Computed properties of Ca2CoCu2O5 (Cmmm)

Ca2CoCu2O5 was derived from Ca2Cu3O5 (Cmmm; itself a constructed crystal) by replacing 33.3% of the Cu by Co in an ordered pattern.

How was it computed?
We optimised the atoms and lattice with plane-wave r2SCAN in VASP, keeping the symmetry. For comparison we relaxed it with PBEsol (VASP).

Computing times, on virtual CPUs of a shared Intel Xeon server
Method | k-points | One run
r2SCAN (VASP) | 11×9×9 | not given
r2SCAN (GPAW) | 11×9×9 | 53 min on 8 CPUs
PBEsol (VASP) | 11×9×9 | not given
MS-PBEl (VASP) | 11×9×9 | not given
One run is the wall time to compute the 10-atom cell from scratch, at fixed geometry with those k-points, plus any analysis of its bands, orbitals and charges, which differs between methods.

r2SCAN tends to overstate a metal's moments. r2SCAN often misses the gap of magnetic compounds like this one. The density of states is a broadened average over interpolated bands, and can be 20% or more from the value at the Fermi level itself. The spins were started parallel, and another order may lie lower.

Where are the atoms?
The crystal is orthorhombic (Cmmm). Its primitive cell in JSON:
{"lattice_angstrom": [[0.0, 0.0, -3.2107], [-3.8738, 0.0, 0.0], [-1.9369, 9.5039, 0.0]], "species": ["O", "O", "O", "O", "O", "Ca", "Ca", "Co", "Cu", "Cu"], "fractional": [[0.5, 0.0, 0.0], [0.5, 0.8009, 0.3982], [0.5, 0.1991, 0.6018], [0.5, 0.5989, 0.8021], [0.5, 0.4011, 0.1979], [0.0, 0.8984, 0.2032], [0.0, 0.1016, 0.7968], [0.5, 0.5, 0.0], [0.5, 0.6997, 0.6006], [0.5, 0.3003, 0.3994]]}

What is known of its stability?
At 0 K, the machine-learned potential MACE-MPA-0 finds it unstable, with imaginary vibration at the zone centre (down to 31i cm⁻¹).

What does the calculation predict?
Property | Method and value
Formation energy (eV/atom) | r2SCAN gives −1.793, PBEsol gives −1.624
Spin moment per atom (μB) | r2SCAN gives 0.28, PBEsol gives 0.25
Volume per atom (Å³) | r2SCAN gives 11.82, PBEsol gives 11.53
Density of states within 0.4 eV of E_F (states/eV per atom) | r2SCAN gives 0.32, PBEsol gives 0.53

It has no band gap in r2SCAN, and the states at the Fermi level are mainly Co d and Cu d. PBEsol+DMFT in the program w2dynamics has no result, as it moved more charge than its fixed density allows.